Relaxed structures from a DFT study of interstitial C at the Si core of the basal 30° Shockley partial in SiC (P63mc)

They can include metastable forms and reference structures, such as a clean host or a free molecule. Learned potentials proposed many of the starting structures, and made any amorphous part.

The defect in the dipole's cell (C449Si448, charge +1, net moment 1 μB), relaxed in r2SCAN:
897
Lattice="19.1785 -20.1684 -0.681 18.2296 20.1684 0.7312 0 0 12.3107" pbc="T T T"
C 20.693 -0.315 0.037
Si 17.137 0.311 0.045
C 15.389 -0.33 0.096
Si 11.866 0.266 0.05
C 17.282 -17.955 0.166
Si 20.843 -17.332 0.181
C 20.892 -15.442 0.237
Si 19.121 -14.808 0.245
Si 19.097 -4.732 0.237
C 19.041 -2.836 0.171
C 24.428 -2.798 0.216
Si 15.484 -2.219 0.2
Si 20.803 -2.204 0.153
Si 26.208 -2.134 0.243
C 15.561 -15.43 0.261
C 13.811 -12.897 0.347
C 19.144 -12.913 0.28
C 24.504 -12.926 0.31
Si 15.591 -12.283 0.312
Si 20.929 -12.29 0.285
C 15.595 -10.401 0.318
C 20.932 -10.399 0.3
Si 17.371 -9.771 0.298
Si 22.713 -9.766 0.323
C 17.361 -7.879 0.285
C 22.702 -7.866 0.321
Si 15.581 -7.26 0.298
Si 20.914 -7.248 0.288
C 15.559 -5.375 0.275
C 20.889 -5.357 0.252
Si 13.778 -4.756 0.312
Si 24.468 -4.699 0.295
C 13.737 -2.863 0.278
Si 10.248 -2.319 0.336
C 10.259 -10.389 0.419
C 26.289 -10.402 0.385
Si 12.039 -9.771 0.368
Si 28.071 -9.767 0.45
C 12.033 -7.892 0.353
Si 10.253 -7.285 0.413
Si 26.284 -7.21 0.4
C 10.248 -5.415 0.419
C 26.279 -5.291 0.376
C 28.066 -7.85 0.475
Si 8.478 -4.786 0.492
Si 29.896 -4.693 0.535
C 8.486 -2.908 0.532
C 31.673 -5.344 0.586
C 29.944 -2.791 0.582
Si 5.001 -2.223 0.644
Si 8.668 0.248 0.589
C 3.222 -2.846 0.657
Si 31.771 -2.187 0.661
C 5.078 -0.328 0.742
C 31.96 -0.293 0.767
Si 3.331 0.312 0.767
Si 35.441 0.323 0.808
Si 30.256 0.366 0.81
C 3.431 2.202 0.864
Si 7.053 2.788 0.933
Si 33.758 2.851 0.928
C 8.849 2.115 0.987
C 30.235 2.267 0.967
C 7.093 4.686 0.992
Si 5.307 5.338 0.958
Si 32.031 5.386 1.043
Si 7.114 7.86 1.038
Si 28.521 3.038 1.073
C 28.512 4.871 1.123
Si 10.699 5.298 1.121
C 10.691 7.214 1.123
Si 26.717 5.427 1.238
C 26.712 7.299 1.23
Si 12.473 7.855 1.205
Si 28.492 7.91 1.16
C 12.465 9.757 1.214
Si 24.927 10.398 1.225
C 24.93 12.278 1.219
Si 12.473 12.926 1.242
C 25.002 2.246 1.333
C 12.498 4.685 1.26
C 23.185 4.748 1.333
Si 16.076 5.351 1.332
C 16.053 7.247 1.285
C 21.386 7.262 1.313
Si 17.828 7.877 1.306
Si 23.155 7.895 1.287
C 17.819 9.766 1.291
C 23.151 9.773 1.265
Si 14.249 10.391 1.259
Si 19.597 10.399 1.291
C 14.253 12.294 1.277
C 19.604 12.292 1.296
Si 17.829 12.915 1.303
Si 23.159 12.907 1.266
C 17.854 14.805 1.33
C 23.175 14.789 1.296
Si 16.084 15.439 1.327
Si 21.412 15.43 1.33
C 14.339 2.19 1.43
C 19.701 2.214 1.446
Si 12.523 2.787 1.357
Si 17.912 2.837 1.439
Si 23.221 2.862 1.395
C 17.865 4.726 1.366
Si 21.404 5.371 1.352
C 16.136 17.336 1.38
Si 17.93 17.964 1.401
Si 25.047 0.352 1.509
C 18.015 19.859 1.475
C 18.049 -0.323 1.591
C 23.321 -0.306 1.57
Si 14.447 0.299 1.608
Si 19.792 0.318 1.559
C 19.939 -17.959 1.705
Si 18.178 -17.328 1.719
C 16.386 -2.847 1.739
C 21.712 -2.83 1.713
Si 18.139 -2.212 1.698
Si 23.479 -2.195 1.719
C 12.659 -0.352 1.698
C 18.221 -15.439 1.777
Si 16.455 -14.802 1.804
Si 21.798 -14.815 1.787
C 16.475 -12.911 1.841
C 21.822 -12.916 1.821
Si 18.256 -12.289 1.825
Si 23.609 -12.295 1.847
C 18.261 -10.402 1.835
Si 20.039 -9.77 1.837
C 14.694 -7.88 1.845
C 20.028 -7.874 1.828
Si 18.245 -7.254 1.819
C 18.22 -5.367 1.787
C 23.571 -5.347 1.827
Si 16.435 -4.74 1.797
Si 21.771 -4.726 1.787
Si 12.824 -2.234 1.81
Si 12.932 -12.267 1.9
C 12.931 -10.394 1.898
C 23.611 -10.397 1.868
Si 14.705 -9.768 1.86
Si 25.394 -9.762 1.915
C 25.386 -7.848 1.924
Si 12.913 -7.265 1.881
Si 23.592 -7.24 1.865
C 12.892 -5.38 1.867
Si 11.112 -4.758 1.942
Si 27.188 -4.64 1.922
C 11.064 -2.833 1.95
C 27.198 -2.675 1.861
Si 9.366 -9.775 1.969
C 9.363 -7.901 1.958
Si 7.59 -7.278 2.018
Si 28.964 -7.219 2.03
C 7.598 -5.403 2.042
C 28.972 -5.306 2.045
Si 5.839 -4.751 2.1
Si 32.584 -4.72 2.147
Si 7.666 -2.26 2.113
Si 29.078 -2.126 2.126
C 5.877 -2.858 2.158
C 32.639 -2.82 2.205
Si 2.352 -2.209 2.206
Si 34.445 -2.2 2.247
C 7.829 -0.368 2.192
C 2.426 -0.315 2.283
C 29.512 -0.281 2.344
C 34.553 -0.305 2.338
Si 0.676 0.319 2.301
Si 6.029 0.287 2.271
Si 27.985 0.681 2.263
Si 32.809 0.333 2.362
C 6.129 2.175 2.439
Si 4.349 2.82 2.421
C 32.867 2.223 2.461
Si 31.123 2.875 2.524
C 4.398 4.713 2.48
C 27.691 2.471 2.629
Si 9.782 2.728 2.618
C 9.793 4.647 2.624
C 31.138 4.759 2.587
Si 8.003 5.31 2.556
C 8.01 7.223 2.582
Si 29.387 5.437 2.67
C 29.384 7.305 2.692
Si 9.794 7.851 2.651
C 9.788 9.759 2.678
Si 11.569 10.395 2.743
Si 25.878 2.901 2.826
C 25.837 4.779 2.802
Si 13.395 5.33 2.801
C 13.376 7.233 2.76
C 24.048 7.276 2.823
Si 15.154 7.867 2.811
Si 20.494 7.884 2.849
Si 25.82 7.904 2.776
C 15.144 9.761 2.805
C 20.487 9.769 2.829
C 25.817 9.775 2.756
Si 16.926 10.395 2.827
Si 22.263 10.401 2.808
C 11.568 12.307 2.767
C 16.932 12.292 2.837
C 22.269 12.288 2.808
Si 15.154 12.917 2.824
Si 20.497 12.914 2.835
C 11.607 2.136 2.899
C 15.191 4.714 2.872
C 20.527 4.734 2.904
Si 18.744 5.361 2.897
Si 24.06 5.392 2.853
C 18.722 7.255 2.853
C 15.179 14.811 2.852
C 20.518 14.8 2.863
Si 18.751 15.435 2.879
C 18.798 17.33 2.933
C 17.034 2.206 2.988
C 22.35 2.224 2.954
Si 15.236 2.825 2.958
Si 20.569 2.846 2.97
C 15.398 -0.335 3.141
C 20.68 -0.318 3.121
Si 17.141 0.31 3.103
Si 22.417 0.329 3.09
C 17.282 -17.957 3.249
Si 20.797 -2.208 3.234
C 25.758 -0.333 3.168
Si 20.844 -17.333 3.257
C 15.561 -15.433 3.342
C 20.893 -15.442 3.315
Si 19.121 -14.808 3.322
C 15.559 -5.376 3.349
C 20.887 -5.36 3.331
Si 19.095 -4.733 3.317
C 13.738 -2.868 3.335
C 19.037 -2.838 3.252
C 24.393 -2.832 3.294
Si 15.485 -2.223 3.265
Si 26.172 -2.176 3.346
Si 11.79 0.255 3.298
C 13.811 -12.901 3.428
C 19.144 -12.913 3.358
C 24.502 -12.923 3.387
Si 15.591 -12.285 3.389
Si 20.929 -12.291 3.362
C 15.594 -10.403 3.393
C 20.932 -10.4 3.378
Si 12.039 -9.773 3.445
Si 17.371 -9.772 3.375
Si 22.714 -9.767 3.402
C 12.033 -7.893 3.43
C 17.361 -7.88 3.362
C 22.702 -7.866 3.401
Si 15.581 -7.261 3.376
Si 20.914 -7.25 3.367
C 26.273 -5.295 3.447
Si 13.779 -4.758 3.385
Si 24.452 -4.717 3.372
C 10.259 -10.392 3.5
C 26.289 -10.403 3.462
Si 28.071 -9.767 3.526
Si 10.253 -7.287 3.482
Si 26.282 -7.213 3.473
C 10.247 -5.417 3.49
C 28.065 -7.851 3.551
Si 8.476 -4.792 3.581
Si 29.893 -4.696 3.615
C 8.474 -2.919 3.643
Si 10.228 -2.317 3.596
C 27.081 0.066 3.64
C 31.672 -5.344 3.665
C 3.223 -2.846 3.728
C 29.943 -2.797 3.672
Si 5.002 -2.222 3.713
Si 31.768 -2.187 3.754
C 5.087 -0.328 3.785
Si 3.335 0.311 3.824
Si 8.595 0.262 3.838
C 31.941 -0.296 3.906
Si 35.441 0.321 3.897
Si 30.218 0.352 3.948
C 3.433 2.202 3.938
Si 7.039 2.803 4.018
Si 33.758 2.849 4.012
Si 5.304 5.343 4.036
C 8.814 2.139 4.083
C 30.243 2.247 4.07
C 7.085 4.696 4.071
Si 32.03 5.381 4.125
Si 7.113 7.86 4.116
C 10.218 -0.507 4.16
Si 28.523 2.969 4.186
C 28.505 4.824 4.229
Si 10.701 5.298 4.195
C 10.691 7.214 4.199
Si 28.492 7.907 4.244
C 12.503 4.69 4.331
Si 26.72 5.414 4.316
C 26.714 7.291 4.307
Si 12.473 7.854 4.282
C 12.465 9.757 4.291
C 23.152 9.772 4.342
Si 14.249 10.391 4.337
Si 24.928 10.398 4.302
C 24.93 12.279 4.296
Si 12.472 12.926 4.32
Si 23.16 12.907 4.342
C 24.987 2.236 4.408
Si 12.536 2.797 4.429
C 17.863 4.725 4.444
C 23.183 4.749 4.409
Si 16.074 5.349 4.41
Si 21.403 5.373 4.428
C 16.052 7.246 4.363
C 21.386 7.263 4.391
Si 17.828 7.876 4.384
Si 23.156 7.893 4.363
C 17.818 9.765 4.369
Si 19.597 10.398 4.369
C 14.253 12.294 4.354
C 19.604 12.291 4.374
Si 17.829 12.915 4.381
C 17.854 14.805 4.409
C 23.175 14.79 4.369
Si 16.084 15.438 4.406
Si 21.412 15.43 4.405
C 14.355 2.192 4.502
C 19.698 2.213 4.526
Si 17.909 2.835 4.518
Si 23.214 2.866 4.467
C 16.137 17.334 4.462
Si 17.93 17.963 4.482
Si 19.781 0.318 4.644
Si 24.94 0.348 4.645
C 18.015 19.858 4.561
C 18.03 -0.322 4.674
C 23.249 -0.313 4.691
Si 14.532 0.298 4.671
C 19.943 -17.96 4.783
Si 18.18 -17.328 4.798
C 16.374 -2.844 4.819
C 21.704 -2.835 4.797
Si 18.132 -2.212 4.778
Si 23.466 -2.2 4.801
C 12.845 -0.367 4.755
C 18.224 -15.439 4.855
Si 16.457 -14.802 4.882
Si 21.795 -14.811 4.865
C 16.475 -12.91 4.919
C 21.82 -12.914 4.899
Si 18.257 -12.288 4.902
Si 23.609 -12.295 4.925
C 18.26 -10.401 4.913
C 23.61 -10.397 4.947
Si 14.709 -9.776 4.938
Si 20.039 -9.77 4.915
C 14.705 -7.894 4.923
C 20.027 -7.874 4.907
Si 18.243 -7.254 4.897
Si 23.592 -7.24 4.946
C 12.926 -5.419 4.944
C 18.216 -5.366 4.866
C 23.569 -5.347 4.913
Si 16.43 -4.739 4.876
Si 21.767 -4.729 4.867
C 27.182 -2.741 4.935
Si 12.87 -2.261 4.884
Si 12.93 -12.272 4.979
C 12.93 -10.397 4.976
Si 9.366 -9.771 5.047
Si 25.394 -9.762 4.992
C 9.365 -7.893 5.036
C 25.386 -7.849 5.001
Si 12.929 -7.286 4.958
Si 11.152 -4.838 5.016
Si 27.18 -4.668 5.001
C 11.165 -3.009 5.019
Si 7.588 -7.279 5.097
Si 28.964 -7.226 5.108
C 7.59 -5.407 5.122
C 28.97 -5.318 5.123
Si 5.829 -4.757 5.178
Si 32.585 -4.724 5.226
C 5.845 -2.871 5.237
Si 7.603 -2.252 5.195
Si 29.034 -2.156 5.192
C 32.64 -2.827 5.289
Si 2.36 -2.21 5.284
Si 34.443 -2.202 5.329
C 7.617 -0.358 5.292
C 2.446 -0.314 5.36
C 29.241 -0.272 5.445
C 34.549 -0.307 5.429
Si 0.687 0.317 5.38
Si 5.932 0.303 5.362
Si 27.547 0.467 5.38
Si 32.805 0.331 5.455
C 6.105 2.188 5.519
C 32.869 2.221 5.549
Si 4.339 2.832 5.501
Si 31.125 2.871 5.607
C 4.392 4.721 5.558
Si 8.005 5.311 5.633
C 27.614 2.31 5.72
Si 9.801 2.741 5.686
C 9.798 4.654 5.701
C 31.139 4.754 5.67
C 8.01 7.223 5.66
Si 9.794 7.849 5.729
Si 29.383 5.42 5.754
C 13.374 7.231 5.839
C 29.382 7.293 5.773
C 9.788 9.757 5.755
C 25.818 9.774 5.833
Si 11.57 10.394 5.82
C 11.569 12.303 5.844
C 10.244 -0.516 5.898
Si 25.852 2.908 5.898
C 25.832 4.779 5.875
Si 13.393 5.327 5.882
Si 24.056 5.393 5.928
C 18.722 7.255 5.93
C 24.048 7.276 5.901
Si 15.153 7.866 5.889
Si 20.494 7.884 5.926
Si 25.821 7.901 5.852
C 15.144 9.76 5.882
C 20.487 9.769 5.906
Si 16.926 10.394 5.905
Si 22.263 10.401 5.885
C 16.932 12.291 5.915
C 22.27 12.289 5.885
Si 15.154 12.915 5.902
Si 20.497 12.914 5.912
C 15.18 14.808 5.93
C 20.52 14.801 5.941
C 11.637 2.155 5.958
C 22.348 2.227 6.034
Si 15.231 2.824 6.039
Si 20.567 2.849 6.049
C 15.189 4.714 5.953
C 20.527 4.735 5.98
Si 18.743 5.362 5.974
Si 18.753 15.435 5.957
C 18.803 17.33 6.011
C 17.031 2.206 6.07
C 20.67 -0.316 6.216
C 26.015 -0.266 6.186
Si 11.866 0.266 6.205
Si 17.135 0.311 6.204
Si 22.4 0.335 6.191
C 17.284 -17.956 6.328
Si 20.845 -17.331 6.337
C 19.036 -2.838 6.331
Si 20.796 -2.206 6.315
C 15.388 -0.33 6.253
C 15.563 -15.431 6.42
C 20.894 -15.441 6.393
Si 19.122 -14.807 6.4
C 19.145 -12.912 6.435
Si 20.93 -12.29 6.44
C 17.36 -7.88 6.442
Si 20.914 -7.249 6.447
C 15.558 -5.376 6.431
C 20.888 -5.358 6.413
Si 19.095 -4.733 6.395
Si 24.465 -4.704 6.449
C 13.737 -2.863 6.434
C 24.425 -2.802 6.368
Si 15.484 -2.22 6.356
Si 26.208 -2.146 6.402
C 13.813 -12.902 6.505
C 24.504 -12.926 6.465
Si 15.592 -12.284 6.467
C 15.594 -10.402 6.473
C 20.933 -10.399 6.456
C 26.288 -10.403 6.54
Si 12.037 -9.773 6.523
Si 17.371 -9.771 6.454
Si 22.714 -9.767 6.481
C 12.032 -7.893 6.508
C 22.702 -7.866 6.481
Si 15.581 -7.261 6.454
C 26.273 -5.309 6.527
Si 13.778 -4.756 6.468
Si 10.248 -2.319 6.491
C 10.258 -10.393 6.576
Si 28.071 -9.769 6.605
C 28.066 -7.855 6.63
Si 10.252 -7.285 6.569
Si 26.281 -7.22 6.553
C 10.248 -5.415 6.574
Si 8.478 -4.786 6.647
C 31.67 -5.347 6.742
Si 29.891 -4.703 6.69
C 8.486 -2.908 6.687
C 29.931 -2.799 6.742
Si 8.668 0.248 6.744
C 3.223 -2.846 6.812
Si 5.002 -2.223 6.799
Si 31.753 -2.192 6.826
C 5.079 -0.329 6.897
Si 3.333 0.312 6.922
C 31.867 -0.294 6.966
Si 35.44 0.322 6.975
Si 30.128 0.362 6.989
C 3.432 2.203 7.019
C 8.849 2.115 7.142
C 30.22 2.24 7.144
Si 7.054 2.788 7.088
Si 33.759 2.851 7.091
C 7.093 4.686 7.147
Si 5.307 5.338 7.113
Si 28.493 2.912 7.239
Si 32.032 5.381 7.202
Si 7.114 7.86 7.194
C 28.485 4.78 7.298
Si 10.699 5.298 7.276
C 10.691 7.213 7.278
Si 28.489 7.905 7.318
C 12.498 4.685 7.415
Si 26.713 5.408 7.391
C 16.053 7.247 7.44
C 26.713 7.286 7.384
Si 12.473 7.854 7.36
Si 23.155 7.894 7.441
C 12.465 9.756 7.369
C 17.819 9.766 7.447
C 23.151 9.772 7.419
Si 14.249 10.391 7.414
Si 19.597 10.398 7.446
Si 24.927 10.397 7.379
C 14.253 12.293 7.432
C 24.929 12.277 7.374
Si 12.472 12.923 7.397
Si 23.159 12.907 7.421
C 24.995 2.261 7.485
Si 12.523 2.787 7.513
Si 23.212 2.87 7.545
C 17.864 4.727 7.521
C 23.183 4.752 7.486
Si 16.075 5.351 7.488
Si 21.402 5.374 7.506
C 21.386 7.263 7.468
Si 17.828 7.877 7.461
C 19.604 12.291 7.451
Si 17.829 12.914 7.458
C 17.855 14.804 7.486
C 23.175 14.789 7.451
Si 16.085 15.437 7.484
Si 21.412 15.429 7.485
C 16.138 17.333 7.541
C 14.338 2.191 7.585
C 19.698 2.216 7.604
Si 17.91 2.839 7.596
Si 17.931 17.963 7.56
C 18.016 19.858 7.638
C 23.36 -0.295 7.738
Si 19.781 0.32 7.726
Si 25.088 0.382 7.653
C 18.042 -0.323 7.754
Si 14.446 0.299 7.764
C 19.942 -17.958 7.86
Si 18.182 -17.325 7.874
C 18.225 -15.436 7.932
Si 21.799 -14.815 7.942
C 18.219 -5.366 7.944
Si 21.774 -4.721 7.944
C 16.384 -2.848 7.896
C 21.724 -2.822 7.872
Si 18.137 -2.212 7.857
Si 23.495 -2.187 7.875
C 12.658 -0.352 7.854
Si 16.46 -14.799 7.958
C 16.478 -12.909 7.996
C 21.822 -12.916 7.977
Si 18.258 -12.288 7.98
Si 23.609 -12.295 8.002
C 18.262 -10.401 7.991
C 23.611 -10.398 8.025
Si 14.704 -9.77 8.015
Si 20.04 -9.769 7.993
C 14.693 -7.881 8.001
C 20.028 -7.874 7.985
Si 12.912 -7.265 8.035
Si 18.245 -7.254 7.975
Si 23.594 -7.235 8.024
C 12.892 -5.38 8.022
C 23.576 -5.337 7.989
Si 16.435 -4.74 7.953
C 27.187 -2.739 8.004
Si 12.824 -2.234 7.965
Si 12.928 -12.273 8.053
C 12.928 -10.398 8.053
Si 9.364 -9.773 8.123
Si 25.394 -9.763 8.071
C 9.362 -7.9 8.112
C 25.385 -7.85 8.082
Si 11.111 -4.758 8.097
Si 27.181 -4.672 8.072
C 11.064 -2.833 8.105
Si 7.589 -7.277 8.173
Si 28.965 -7.228 8.186
C 7.598 -5.402 8.197
C 28.971 -5.318 8.201
Si 5.839 -4.751 8.255
Si 32.583 -4.723 8.302
C 5.877 -2.858 8.313
Si 7.666 -2.26 8.268
Si 29.02 -2.179 8.268
C 7.83 -0.368 8.347
C 32.634 -2.823 8.361
Si 2.354 -2.21 8.361
Si 34.439 -2.201 8.403
C 2.43 -0.315 8.438
Si 6.03 0.287 8.426
C 29.163 -0.273 8.495
C 34.527 -0.304 8.495
Si 0.682 0.319 8.456
Si 32.773 0.335 8.514
C 6.13 2.174 8.594
C 32.857 2.223 8.62
Si 4.35 2.82 8.576
C 4.399 4.713 8.635
Si 31.112 2.872 8.68
C 31.134 4.754 8.743
Si 8.003 5.31 8.711
C 8.009 7.223 8.738
C 27.595 2.327 8.829
Si 9.782 2.728 8.774
C 9.793 4.647 8.779
Si 29.375 5.409 8.819
C 29.379 7.286 8.842
Si 9.794 7.85 8.807
C 9.787 9.757 8.834
Si 27.604 0.533 8.862
C 13.376 7.233 8.915
Si 25.82 7.901 8.929
C 25.817 9.773 8.909
Si 11.57 10.393 8.898
C 11.569 12.302 8.922
Si 25.823 2.926 8.996
C 15.19 4.715 9.027
C 25.829 4.787 8.958
Si 13.395 5.331 8.957
Si 24.051 5.398 9.008
C 18.722 7.255 9.008
C 24.046 7.279 8.979
Si 15.154 7.867 8.967
Si 20.494 7.885 9.004
C 15.144 9.761 8.96
C 20.487 9.769 8.984
Si 16.926 10.395 8.982
Si 22.263 10.401 8.963
C 16.932 12.292 8.993
C 22.269 12.288 8.963
Si 15.153 12.915 8.98
Si 20.497 12.913 8.99
C 15.178 14.809 9.007
C 20.519 14.8 9.019
Si 18.753 15.434 9.034
C 11.607 2.137 9.055
C 17.033 2.207 9.144
C 22.353 2.229 9.108
Si 15.235 2.825 9.114
Si 20.569 2.849 9.126
C 20.527 4.736 9.058
Si 18.743 5.362 9.052
C 18.801 17.328 9.088
Si 22.44 0.336 9.245
C 15.395 -0.334 9.298
C 20.695 -0.312 9.277
C 26.045 -0.267 9.26
Si 17.137 0.311 9.262
C 17.284 -17.953 9.398
Si 20.846 -17.332 9.413
C 19.043 -2.835 9.408
C 24.439 -2.793 9.448
Si 15.483 -2.223 9.421
Si 20.806 -2.201 9.39
C 15.564 -15.428 9.492
C 20.895 -15.441 9.47
Si 19.123 -14.807 9.477
C 19.146 -12.912 9.513
C 24.502 -12.924 9.543
Si 15.593 -12.283 9.542
Si 20.93 -12.29 9.518
C 15.595 -10.401 9.548
C 20.933 -10.399 9.534
Si 17.371 -9.771 9.53
C 17.36 -7.879 9.517
Si 15.581 -7.261 9.531
Si 20.915 -7.247 9.523
C 15.559 -5.376 9.505
C 20.891 -5.355 9.488
Si 13.779 -4.758 9.54
Si 19.098 -4.73 9.472
Si 24.47 -4.7 9.528
C 13.737 -2.868 9.491
Si 26.227 -2.161 9.487
Si 11.79 0.255 9.454
C 13.813 -12.897 9.579
C 26.289 -10.402 9.618
Si 12.038 -9.772 9.599
Si 22.714 -9.765 9.558
C 12.033 -7.892 9.585
C 22.704 -7.863 9.557
Si 10.252 -7.286 9.636
Si 26.283 -7.217 9.631
C 10.247 -5.417 9.645
C 26.278 -5.303 9.606
C 10.258 -10.389 9.65
Si 28.071 -9.769 9.683
C 28.066 -7.854 9.708
Si 8.475 -4.791 9.736
C 31.669 -5.345 9.819
Si 29.89 -4.698 9.769
C 8.473 -2.918 9.798
C 29.926 -2.787 9.819
Si 10.227 -2.317 9.752
C 3.224 -2.846 9.884
Si 5.003 -2.222 9.868
Si 31.749 -2.19 9.9
C 5.088 -0.328 9.94
C 31.85 -0.29 10.031
Si 3.338 0.312 9.979
Si 8.595 0.262 9.994
Si 35.445 0.324 10.039
Si 30.113 0.377 10.106
C 3.435 2.202 10.094
C 8.814 2.139 10.239
C 30.21 2.255 10.218
Si 7.039 2.803 10.174
Si 33.76 2.856 10.159
C 7.085 4.696 10.227
Si 5.304 5.343 10.192
C 10.218 -0.507 10.316
Si 32.034 5.387 10.273
Si 7.113 7.86 10.272
Si 28.486 2.944 10.362
C 28.488 4.803 10.373
Si 10.7 5.298 10.351
C 10.691 7.213 10.354
Si 12.473 7.854 10.438
Si 28.49 7.911 10.39
C 12.465 9.756 10.447
C 12.503 4.69 10.487
Si 26.712 5.419 10.474
C 16.052 7.246 10.518
C 21.385 7.264 10.546
C 26.713 7.293 10.462
Si 17.828 7.876 10.54
Si 23.154 7.896 10.519
C 17.819 9.765 10.524
C 23.151 9.774 10.497
Si 14.249 10.391 10.492
Si 19.597 10.398 10.524
Si 24.927 10.399 10.456
C 14.252 12.294 10.509
C 19.605 12.291 10.529
C 24.93 12.279 10.451
Si 12.471 12.924 10.475
Si 17.829 12.914 10.536
Si 23.16 12.907 10.497
C 23.175 14.79 10.524
C 24.989 2.258 10.567
Si 12.535 2.797 10.584
Si 23.211 2.869 10.626
C 17.864 4.725 10.6
C 23.182 4.753 10.565
Si 16.075 5.349 10.566
Si 21.402 5.374 10.584
C 17.855 14.804 10.564
Si 16.085 15.437 10.56
Si 21.412 15.43 10.561
C 16.139 17.333 10.613
Si 17.931 17.963 10.635
Si 25.078 0.375 10.745
C 14.355 2.192 10.658
C 19.7 2.215 10.681
Si 17.91 2.836 10.674
C 18.018 19.859 10.709
C 18.034 -0.32 10.827
C 23.35 -0.295 10.794
Si 14.53 0.298 10.827
Si 19.787 0.319 10.794
C 19.943 -17.96 10.937
Si 18.181 -17.327 10.95
C 21.726 -2.823 10.947
Si 18.134 -2.21 10.932
C 12.843 -0.367 10.911
C 18.224 -15.438 11.009
Si 16.457 -14.8 11.036
Si 21.795 -14.811 11.021
C 18.217 -5.365 11.02
Si 16.431 -4.738 11.03
Si 21.776 -4.721 11.021
C 16.376 -2.843 10.973
Si 12.869 -2.261 11.039
Si 23.495 -2.183 10.951
C 16.475 -12.909 11.073
C 21.821 -12.914 11.055
Si 12.933 -12.264 11.129
Si 18.257 -12.288 11.057
Si 23.609 -12.295 11.081
C 12.932 -10.391 11.13
C 18.261 -10.401 11.068
C 23.611 -10.397 11.102
Si 14.71 -9.773 11.093
Si 20.039 -9.769 11.07
Si 25.394 -9.761 11.149
C 14.705 -7.892 11.078
C 20.027 -7.873 11.061
Si 12.93 -7.285 11.113
Si 18.243 -7.253 11.052
Si 23.595 -7.234 11.1
C 12.925 -5.419 11.1
C 23.578 -5.336 11.065
C 27.194 -2.731 11.087
Si 9.367 -9.77 11.201
C 9.365 -7.892 11.191
C 25.387 -7.846 11.16
Si 11.152 -4.838 11.172
Si 27.186 -4.663 11.153
C 11.164 -3.009 11.175
Si 7.588 -7.279 11.252
Si 28.966 -7.224 11.264
C 7.59 -5.407 11.277
C 28.973 -5.315 11.279
Si 5.829 -4.757 11.334
Si 32.585 -4.722 11.377
C 5.844 -2.871 11.392
C 32.64 -2.824 11.43
Si 7.602 -2.252 11.35
Si 2.36 -2.21 11.438
Si 29.028 -2.151 11.36
C 7.617 -0.359 11.447
Si 34.444 -2.2 11.474
C 2.447 -0.314 11.513
Si 0.688 0.318 11.531
Si 5.932 0.303 11.518
C 29.178 -0.252 11.606
C 34.552 -0.304 11.553
Si 32.813 0.34 11.567
C 6.105 2.188 11.675
C 32.866 2.229 11.686
Si 4.339 2.832 11.657
Si 31.125 2.887 11.749
C 4.392 4.721 11.714
Si 9.8 2.741 11.841
C 31.14 4.767 11.812
Si 8.005 5.311 11.788
C 8.01 7.223 11.816
C 27.598 2.382 11.902
C 9.798 4.654 11.856
Si 29.389 5.446 11.885
C 29.385 7.311 11.912
Si 9.794 7.85 11.884
C 9.788 9.758 11.911
C 25.826 4.796 12.037
Si 13.393 5.327 12.037
C 13.374 7.231 11.994
Si 15.154 7.866 12.045
Si 25.819 7.906 12.008
C 15.144 9.761 12.038
C 25.818 9.778 11.987
Si 11.57 10.394 11.976
Si 22.264 10.401 12.041
C 11.569 12.304 12
C 22.27 12.29 12.04
C 10.243 -0.516 12.055
C 11.637 2.155 12.114
Si 25.837 2.932 12.067
C 15.189 4.714 12.108
C 20.529 4.734 12.136
Si 18.744 5.361 12.13
Si 24.051 5.401 12.087
C 18.723 7.255 12.086
C 24.045 7.282 12.056
Si 20.494 7.884 12.082
C 20.488 9.769 12.062
Si 16.926 10.394 12.06
C 16.932 12.291 12.071
Si 15.154 12.916 12.057
Si 20.497 12.914 12.068
C 15.18 14.809 12.084
C 20.52 14.801 12.096
Si 18.753 15.436 12.112
C 17.032 2.206 12.225
C 22.356 2.226 12.188
Si 15.232 2.824 12.194
Si 20.572 2.847 12.204
C 18.803 17.331 12.165
C 25.963 -0.272 12.281
Si 22.436 0.331 12.314
Si 27.617 0.563 12.289
